Relaxed structures from a DFT study of HI adsorbed on Si-terminated NiSi2(111)

They can include metastable forms and reference structures, such as a clean host or a free molecule. Learned potentials proposed many of the starting structures, and made any amorphous part.

A slab (HINi36Si72), relaxed in rev-vdW-DF2 with the first 54 atoms held:
110
Lattice="11.5344 0 0 -5.7672 9.9891 0 0 0 30" pbc="T T F"
Si 0 2.22 6
Si 3.845 2.22 6
Si 7.69 2.22 6
Si -1.922 5.55 6
Si 1.922 5.55 6
Si 5.767 5.55 6
Si -3.845 8.879 6
Si 0 8.879 6
Si 3.845 8.879 6
Ni 1.922 1.11 6.785
Ni 5.767 1.11 6.785
Ni 9.612 1.11 6.785
Ni 0 4.44 6.785
Ni 3.845 4.44 6.785
Ni 7.69 4.44 6.785
Ni -1.922 7.769 6.785
Ni 1.922 7.769 6.785
Ni 5.767 7.769 6.785
Si 0 0 7.57
Si 3.845 0 7.57
Si 7.69 0 7.57
Si -1.922 3.33 7.57
Si 1.922 3.33 7.57
Si 5.767 3.33 7.57
Si -3.845 6.659 7.57
Si 0 6.659 7.57
Si 3.845 6.659 7.57
Si 1.922 1.11 9.139
Si 5.767 1.11 9.139
Si 9.612 1.11 9.139
Si 0 4.44 9.139
Si 3.845 4.44 9.139
Si 7.69 4.44 9.139
Si -1.922 7.769 9.139
Si 1.922 7.769 9.139
Si 5.767 7.769 9.139
Ni 0 0 9.924
Ni 3.845 0 9.924
Ni 7.69 0 9.924
Ni -1.922 3.33 9.924
Ni 1.922 3.33 9.924
Ni 5.767 3.33 9.924
Ni -3.845 6.659 9.924
Ni 0 6.659 9.924
Ni 3.845 6.659 9.924
Si 0 2.22 10.709
Si 3.845 2.22 10.709
Si 7.69 2.22 10.709
Si -1.922 5.55 10.709
Si 1.922 5.55 10.709
Si 5.767 5.55 10.709
Si -3.845 8.879 10.709
Si 0 8.879 10.709
Si 3.845 8.879 10.709
Si -1.889 3.312 12.278
Si 1.953 3.311 12.277
Si 5.8 3.312 12.265
Si -3.813 6.643 12.277
Si 0.031 6.641 12.278
Si 3.877 6.643 12.281
Si -5.736 9.971 12.281
Si -1.892 9.972 12.268
Si 1.956 9.971 12.277
Ni 0.036 2.198 13.067
Ni 3.884 2.202 13.052
Ni 7.717 2.202 13.055
Ni -1.892 5.531 13.061
Ni 1.958 5.527 13.059
Ni 5.802 5.521 13.051
Ni -3.807 8.864 13.06
Ni 0.03 8.868 13.053
Ni 3.879 8.862 13.069
Si 1.964 1.092 13.841
Si 9.644 1.094 13.84
Si 3.882 4.419 13.849
Si 1.952 7.747 13.84
Si 5.805 7.743 13.824
Si 5.801 1.091 13.857
Si 0.034 4.422 13.857
Si 7.725 4.418 13.856
Si -1.883 7.75 13.854
Si 3.899 2.196 15.43
Si 7.734 2.188 15.438
Si -1.87 5.522 15.448
Si 5.835 5.51 15.444
Si 0.053 8.856 15.437
Si 0.057 2.187 15.475
Si 1.972 5.515 15.46
Si -3.786 8.846 15.46
Si 3.903 8.853 15.492
Ni 1.989 1.084 16.128
Ni 9.651 1.091 16.124
Ni 3.902 4.41 16.142
Ni 1.966 7.74 16.128
Ni 5.832 7.723 16.09
Ni 5.815 1.084 16.168
Ni 0.051 4.411 16.165
Ni 7.751 4.404 16.164
Ni -1.86 7.737 16.162
Si -1.873 3.292 16.883
Si 1.985 3.295 16.899
Si 5.813 3.308 16.885
Si -3.811 6.641 16.903
Si 0.058 6.635 16.889
Si 3.907 6.639 16.922
Si -5.715 9.948 16.915
Si -1.88 9.965 16.878
Si 1.978 9.96 16.903
H 5.777 9.953 18.418
I 3.86 6.747 19.428

A slab (HINi36Si72), relaxed in rev-vdW-DF2 with the first 54 atoms held:
110
Lattice="11.5344 0 0 -5.7672 9.9891 0 0 0 30" pbc="T T F"
Si 0 2.22 6
Si 3.845 2.22 6
Si 7.69 2.22 6
Si -1.922 5.55 6
Si 1.922 5.55 6
Si 5.767 5.55 6
Si -3.845 8.879 6
Si 0 8.879 6
Si 3.845 8.879 6
Ni 1.922 1.11 6.785
Ni 5.767 1.11 6.785
Ni 9.612 1.11 6.785
Ni 0 4.44 6.785
Ni 3.845 4.44 6.785
Ni 7.69 4.44 6.785
Ni -1.922 7.769 6.785
Ni 1.922 7.769 6.785
Ni 5.767 7.769 6.785
Si 0 0 7.57
Si 3.845 0 7.57
Si 7.69 0 7.57
Si -1.922 3.33 7.57
Si 1.922 3.33 7.57
Si 5.767 3.33 7.57
Si -3.845 6.659 7.57
Si 0 6.659 7.57
Si 3.845 6.659 7.57
Si 1.922 1.11 9.139
Si 5.767 1.11 9.139
Si 9.612 1.11 9.139
Si 0 4.44 9.139
Si 3.845 4.44 9.139
Si 7.69 4.44 9.139
Si -1.922 7.769 9.139
Si 1.922 7.769 9.139
Si 5.767 7.769 9.139
Ni 0 0 9.924
Ni 3.845 0 9.924
Ni 7.69 0 9.924
Ni -1.922 3.33 9.924
Ni 1.922 3.33 9.924
Ni 5.767 3.33 9.924
Ni -3.845 6.659 9.924
Ni 0 6.659 9.924
Ni 3.845 6.659 9.924
Si 0 2.22 10.709
Si 3.845 2.22 10.709
Si 7.69 2.22 10.709
Si -1.922 5.55 10.709
Si 1.922 5.55 10.709
Si 5.767 5.55 10.709
Si -3.845 8.879 10.709
Si 0 8.879 10.709
Si 3.845 8.879 10.709
Si -1.889 3.31 12.271
Si 1.956 3.31 12.271
Si 5.801 3.309 12.271
Si -3.811 6.64 12.271
Si 0.034 6.64 12.271
Si 3.878 6.64 12.271
Si -5.734 9.97 12.271
Si -1.888 9.97 12.271
Si 1.955 9.97 12.271
Ni 0.036 2.2 13.064
Ni 3.881 2.199 13.067
Ni 7.726 2.199 13.066
Ni -1.885 5.528 13.063
Ni 1.958 5.528 13.064
Ni 5.803 5.528 13.063
Ni -3.808 8.859 13.063
Ni 0.036 8.858 13.066
Ni 3.88 8.859 13.063
Si 5.806 7.747 13.845
Si 1.961 1.087 13.852
Si 5.806 1.087 13.854
Si 9.651 1.087 13.852
Si 0.039 4.417 13.851
Si 3.883 4.418 13.852
Si 7.729 4.418 13.851
Si -1.884 7.746 13.851
Si 1.962 7.746 13.852
Si 0.056 2.191 15.442
Si 3.901 2.188 15.446
Si 7.745 2.187 15.446
Si -1.864 5.516 15.441
Si 1.976 5.516 15.442
Si 5.823 5.515 15.441
Si -3.787 8.848 15.441
Si 0.056 8.848 15.446
Si 3.899 8.848 15.441
Ni 5.823 7.737 16.15
Ni 1.978 1.077 16.159
Ni 5.823 1.078 16.162
Ni 9.668 1.077 16.159
Ni 0.056 4.407 16.159
Ni 3.901 4.408 16.159
Ni 7.746 4.408 16.159
Ni -1.867 7.736 16.159
Ni 1.979 7.736 16.159
Si -1.867 3.298 16.886
Si 1.978 3.297 16.886
Si 5.823 3.299 16.887
Si -3.788 6.626 16.877
Si 0.056 6.627 16.886
Si 3.899 6.627 16.877
Si -5.712 9.959 16.877
Si -1.868 9.956 16.887
Si 1.979 9.956 16.888
I 5.822 7.737 19.904
H 5.826 7.736 21.55

A slab (HINi36Si72), relaxed in rev-vdW-DF2 with the first 54 atoms held:
110
Lattice="11.5344 0 0 -5.7672 9.9891 0 0 0 30" pbc="T T F"
Si 0 2.22 6
Si 3.845 2.22 6
Si 7.69 2.22 6
Si -1.922 5.55 6
Si 1.922 5.55 6
Si 5.767 5.55 6
Si -3.845 8.879 6
Si 0 8.879 6
Si 3.845 8.879 6
Ni 1.922 1.11 6.785
Ni 5.767 1.11 6.785
Ni 9.612 1.11 6.785
Ni 0 4.44 6.785
Ni 3.845 4.44 6.785
Ni 7.69 4.44 6.785
Ni -1.922 7.769 6.785
Ni 1.922 7.769 6.785
Ni 5.767 7.769 6.785
Si 0 0 7.57
Si 3.845 0 7.57
Si 7.69 0 7.57
Si -1.922 3.33 7.57
Si 1.922 3.33 7.57
Si 5.767 3.33 7.57
Si -3.845 6.659 7.57
Si 0 6.659 7.57
Si 3.845 6.659 7.57
Si 1.922 1.11 9.139
Si 5.767 1.11 9.139
Si 9.612 1.11 9.139
Si 0 4.44 9.139
Si 3.845 4.44 9.139
Si 7.69 4.44 9.139
Si -1.922 7.769 9.139
Si 1.922 7.769 9.139
Si 5.767 7.769 9.139
Ni 0 0 9.924
Ni 3.845 0 9.924
Ni 7.69 0 9.924
Ni -1.922 3.33 9.924
Ni 1.922 3.33 9.924
Ni 5.767 3.33 9.924
Ni -3.845 6.659 9.924
Ni 0 6.659 9.924
Ni 3.845 6.659 9.924
Si 0 2.22 10.709
Si 3.845 2.22 10.709
Si 7.69 2.22 10.709
Si -1.922 5.55 10.709
Si 1.922 5.55 10.709
Si 5.767 5.55 10.709
Si -3.845 8.879 10.709
Si 0 8.879 10.709
Si 3.845 8.879 10.709
Si -1.888 3.31 12.271
Si 1.957 3.311 12.271
Si 5.802 3.31 12.271
Si -3.811 6.639 12.271
Si 0.034 6.64 12.271
Si 3.879 6.64 12.271
Si -5.733 9.969 12.271
Si -1.888 9.969 12.271
Si 1.957 9.969 12.271
Ni 0.037 2.198 13.064
Ni 3.882 2.199 13.064
Ni 7.727 2.199 13.064
Ni -1.885 5.528 13.064
Ni 1.959 5.529 13.065
Ni 5.804 5.528 13.064
Ni -3.808 8.858 13.064
Ni 0.037 8.858 13.065
Ni 3.881 8.858 13.065
Si 1.962 1.087 13.851
Si 5.807 1.087 13.851
Si 9.652 1.087 13.851
Si 0.04 4.417 13.851
Si 3.884 4.417 13.851
Si 7.729 4.417 13.853
Si -1.883 7.747 13.851
Si 1.962 7.747 13.853
Si 5.806 7.747 13.851
Si 0.057 2.187 15.441
Si 3.898 2.187 15.441
Si 7.745 2.188 15.443
Si -1.867 5.518 15.443
Si 1.978 5.518 15.444
Si 5.823 5.518 15.443
Si -3.789 8.85 15.441
Si 0.056 8.847 15.444
Si 3.9 8.847 15.444
Ni 1.978 1.078 16.159
Ni 5.823 1.078 16.158
Ni 9.668 1.078 16.158
Ni 0.056 4.407 16.158
Ni 3.9 4.407 16.158
Ni 7.745 4.408 16.164
Ni -1.867 7.738 16.158
Ni 1.978 7.737 16.161
Ni 5.823 7.738 16.158
Si -1.862 3.295 16.88
Si 1.978 3.298 16.885
Si 5.817 3.295 16.88
Si -3.789 6.634 16.879
Si 0.055 6.627 16.886
Si 3.901 6.627 16.887
Si -5.712 9.957 16.885
Si -1.867 9.957 16.885
Si 1.978 9.958 16.886
H 7.738 4.427 18.862
I 7.726 4.454 20.511

A slab (HINi36Si72), relaxed in rev-vdW-DF2 with the first 54 atoms held:
110
Lattice="11.5344 0 0 -5.7672 9.9891 0 0 0 30" pbc="T T F"
Si 0 2.22 6
Si 3.845 2.22 6
Si 7.69 2.22 6
Si -1.922 5.55 6
Si 1.922 5.55 6
Si 5.767 5.55 6
Si -3.845 8.879 6
Si 0 8.879 6
Si 3.845 8.879 6
Ni 1.922 1.11 6.785
Ni 5.767 1.11 6.785
Ni 9.612 1.11 6.785
Ni 0 4.44 6.785
Ni 3.845 4.44 6.785
Ni 7.69 4.44 6.785
Ni -1.922 7.769 6.785
Ni 1.922 7.769 6.785
Ni 5.767 7.769 6.785
Si 0 0 7.57
Si 3.845 0 7.57
Si 7.69 0 7.57
Si -1.922 3.33 7.57
Si 1.922 3.33 7.57
Si 5.767 3.33 7.57
Si -3.845 6.659 7.57
Si 0 6.659 7.57
Si 3.845 6.659 7.57
Si 1.922 1.11 9.139
Si 5.767 1.11 9.139
Si 9.612 1.11 9.139
Si 0 4.44 9.139
Si 3.845 4.44 9.139
Si 7.69 4.44 9.139
Si -1.922 7.769 9.139
Si 1.922 7.769 9.139
Si 5.767 7.769 9.139
Ni 0 0 9.924
Ni 3.845 0 9.924
Ni 7.69 0 9.924
Ni -1.922 3.33 9.924
Ni 1.922 3.33 9.924
Ni 5.767 3.33 9.924
Ni -3.845 6.659 9.924
Ni 0 6.659 9.924
Ni 3.845 6.659 9.924
Si 0 2.22 10.709
Si 3.845 2.22 10.709
Si 7.69 2.22 10.709
Si -1.922 5.55 10.709
Si 1.922 5.55 10.709
Si 5.767 5.55 10.709
Si -3.845 8.879 10.709
Si 0 8.879 10.709
Si 3.845 8.879 10.709
Si -1.893 3.312 12.268
Si 1.956 3.311 12.277
Si 5.798 3.311 12.281
Si -3.814 6.64 12.277
Si 0.033 6.64 12.265
Si 3.878 6.641 12.278
Si -5.737 9.97 12.278
Si -1.89 9.972 12.281
Si 1.954 9.971 12.277
Ni 0.03 2.208 13.053
Ni 3.879 2.202 13.069
Ni 7.728 2.204 13.06
Ni -1.883 5.531 13.052
Ni 1.949 5.531 13.055
Ni 5.804 5.527 13.067
Ni 0.034 8.849 13.051
Ni -3.809 8.857 13.059
Ni 3.875 8.86 13.061
Si 1.952 1.087 13.84
Si 5.805 1.083 13.823
Si 3.877 4.424 13.839
Si 7.731 4.421 13.842
Si -1.886 7.748 13.849
Si 9.651 1.09 13.854
Si 0.034 4.42 13.857
Si 1.958 7.747 13.856
Si 5.801 7.751 13.857
Si 0.053 2.195 15.437
Si -1.869 5.524 15.43
Si 1.966 5.517 15.438
Si 0.067 8.838 15.444
Si 3.897 8.851 15.448
Si 3.903 2.193 15.492
Si 7.749 2.185 15.46
Si 5.824 5.516 15.475
Si -3.796 8.843 15.46
Ni 1.967 1.08 16.128
Ni 5.833 1.061 16.088
Ni 3.884 4.42 16.124
Ni 7.755 4.413 16.129
Ni -1.865 7.738 16.142
Ni 9.675 1.077 16.162
Ni 0.046 4.413 16.168
Ni 1.983 7.732 16.164
Ni 5.818 7.74 16.165
Si -1.881 3.304 16.878
Si 1.978 3.299 16.903
Si 5.819 3.287 16.913
Si -3.783 6.624 16.899
Si 0.045 6.637 16.886
Si 3.894 6.621 16.883
Si -5.709 9.964 16.889
Si -1.86 9.967 16.921
Si 1.956 9.969 16.903
H 5.772 3.285 18.416
I 3.859 0.082 19.426

A slab (HINi36Si72), relaxed in rev-vdW-DF2 with the first 54 atoms held:
110
Lattice="11.5344 0 0 -5.7672 9.9891 0 0 0 30" pbc="T T F"
Si 0 2.22 6
Si 3.845 2.22 6
Si 7.69 2.22 6
Si -1.922 5.55 6
Si 1.922 5.55 6
Si 5.767 5.55 6
Si -3.845 8.879 6
Si 0 8.879 6
Si 3.845 8.879 6
Ni 1.922 1.11 6.785
Ni 5.767 1.11 6.785
Ni 9.612 1.11 6.785
Ni 0 4.44 6.785
Ni 3.845 4.44 6.785
Ni 7.69 4.44 6.785
Ni -1.922 7.769 6.785
Ni 1.922 7.769 6.785
Ni 5.767 7.769 6.785
Si 0 0 7.57
Si 3.845 0 7.57
Si 7.69 0 7.57
Si -1.922 3.33 7.57
Si 1.922 3.33 7.57
Si 5.767 3.33 7.57
Si -3.845 6.659 7.57
Si 0 6.659 7.57
Si 3.845 6.659 7.57
Si 1.922 1.11 9.139
Si 5.767 1.11 9.139
Si 9.612 1.11 9.139
Si 0 4.44 9.139
Si 3.845 4.44 9.139
Si 7.69 4.44 9.139
Si -1.922 7.769 9.139
Si 1.922 7.769 9.139
Si 5.767 7.769 9.139
Ni 0 0 9.924
Ni 3.845 0 9.924
Ni 7.69 0 9.924
Ni -1.922 3.33 9.924
Ni 1.922 3.33 9.924
Ni 5.767 3.33 9.924
Ni -3.845 6.659 9.924
Ni 0 6.659 9.924
Ni 3.845 6.659 9.924
Si 0 2.22 10.709
Si 3.845 2.22 10.709
Si 7.69 2.22 10.709
Si -1.922 5.55 10.709
Si 1.922 5.55 10.709
Si 5.767 5.55 10.709
Si -3.845 8.879 10.709
Si 0 8.879 10.709
Si 3.845 8.879 10.709
Si -1.889 3.31 12.278
Si 1.955 3.311 12.279
Si 5.799 3.312 12.277
Si -3.814 6.64 12.281
Si 0.035 6.638 12.277
Si 3.878 6.638 12.281
Si -5.735 9.97 12.277
Si -1.888 9.971 12.265
Si 1.956 9.969 12.268
Ni 0.035 2.196 13.06
Ni 3.883 2.192 13.055
Ni 7.719 2.192 13.054
Ni -1.886 5.532 13.059
Ni 1.96 5.53 13.067
Ni 5.801 5.527 13.07
Ni -3.8 8.865 13.051
Ni 0.034 8.862 13.052
Ni 3.876 8.859 13.059
Si 3.881 4.411 13.841
Si 7.732 4.413 13.841
Si -1.884 7.748 13.848
Si 1.956 7.75 13.84
Si 5.81 7.751 13.822
Si 1.961 1.089 13.857
Si 5.804 1.085 13.858
Si 9.647 1.089 13.855
Si 0.036 4.414 13.855
Si 0.055 2.181 15.448
Si 3.908 2.18 15.439
Si 7.741 2.183 15.438
Si 0.05 8.844 15.429
Si -3.786 8.862 15.446
Si -1.857 5.513 15.457
Si 1.98 5.518 15.473
Si 5.819 5.517 15.49
Si 3.901 8.851 15.462
Ni 3.9 4.389 16.126
Ni 7.752 4.397 16.128
Ni -1.867 7.736 16.142
Ni 1.967 7.743 16.127
Ni 5.833 7.754 16.086
Ni 1.982 1.085 16.166
Ni 5.824 1.068 16.168
Ni 9.666 1.084 16.164
Ni 0.058 4.4 16.163
Si -1.873 3.299 16.888
Si 1.986 3.3 16.883
Si 5.823 3.3 16.901
Si -3.799 6.628 16.918
Si 0.055 6.637 16.897
Si 3.911 6.63 16.911
Si -5.712 9.933 16.906
Si -1.87 9.945 16.887
Si 1.978 9.944 16.878
H 3.927 6.615 18.415
I 7.657 6.566 19.424
